Relaxed point defects in NaSr2CoN3 (P21/m)

Each is one defect in a periodic cell, named by the atoms that it adds and removes. Nearby atoms may have rearranged, and its site needn't be the most stable one. Unless it was free, the lattice is the bulk crystal's, which may come from another functional.

One N vacancy (Co12N35Na12Sr24, net moment 1 μB), relaxed in r2SCAN:
83
Lattice="7.3097 10.2158 -0.1138 10.8462 0.0175 6.6893 25.4272 -10.1712 6.4435" pbc="T T T"
N 4.522 3.836 0.867
N 9.102 3.823 1.725
Na 8.845 1.28 1.938
Na 8.854 6.368 1.891
Co 10.778 3.828 2.141
Co 10.781 8.95 2.13
Sr 13.889 3.849 2.32
Sr 6.587 -1.271 2.441
N 13.8 1.296 2.729
N 13.83 6.4 2.715
N 6.537 1.28 2.825
N 18.903 3.843 3.596
N 11.576 -1.258 3.691
N 11.584 3.848 3.693
Sr 18.766 1.304 3.969
Co 21.785 1.306 4.048
Sr 18.834 6.404 3.963
Sr 11.522 1.295 4.112
Sr 11.536 6.399 4.08
Co 14.634 -3.789 4.254
Co 14.62 1.301 4.276
Co 14.638 6.412 4.265
Na 16.526 -6.244 4.454
Na 16.557 -1.254 4.481
Na 16.562 3.868 4.492
Na 16.571 8.959 4.509
N 16.312 -3.778 4.665
N 16.304 1.304 4.676
N 16.316 6.414 4.674
N 9.031 1.291 4.783
N 28.206 1.318 5.41
N 20.892 -3.815 5.523
N 20.963 1.294 5.498
N 20.912 6.404 5.531
N 13.592 1.302 5.68
Sr 27.759 -1.216 5.888
Sr 20.45 -6.362 6.006
Sr 20.497 -1.259 5.963
Sr 20.511 3.856 5.96
Sr 13.213 -1.269 6.07
Sr 13.216 3.872 6.078
Sr 30.346 -3.777 6.872
Sr 30.356 1.319 6.879
Sr 23.047 -3.805 6.994
Sr 23.071 6.408 6.998
Sr 15.775 1.299 7.114
Sr 23.066 1.301 7.08
N 29.944 -1.23 7.328
N 22.639 -6.35 7.449
N 22.648 -1.235 7.438
N 22.665 3.839 7.442
N 15.364 -1.254 7.553
N 34.537 -1.257 8.149
Na 26.964 -8.896 8.2
N 27.236 -6.326 8.272
N 27.253 -1.249 8.344
N 27.249 3.896 8.345
N 19.938 -1.246 8.417
Na 26.94 1.316 8.417
Na 26.986 -3.777 8.464
Na 19.689 -3.794 8.611
Co 28.908 -6.345 8.696
Co 28.932 -1.231 8.732
Co 28.929 3.87 8.736
Co 21.615 -1.236 8.83
Sr 32.022 -6.339 8.883
Sr 32.039 -1.248 8.887
Sr 24.731 -6.328 9.004
Sr 24.729 -1.236 8.998
N 32.058 1.32 9.164
N 31.968 -3.799 9.273
N 24.673 -3.778 9.394
N 36.987 -1.205 10.139
N 29.689 -6.359 10.262
N 29.743 -1.221 10.283
Sr 37.059 1.326 10.492
Sr 29.673 -3.784 10.64
Co 32.78 -8.883 10.824
Co 32.773 -3.808 10.824
Na 34.679 -1.338 11.039
Na 34.697 -6.334 11.065
N 34.451 -3.806 11.237
N 39.031 -3.748 12.098
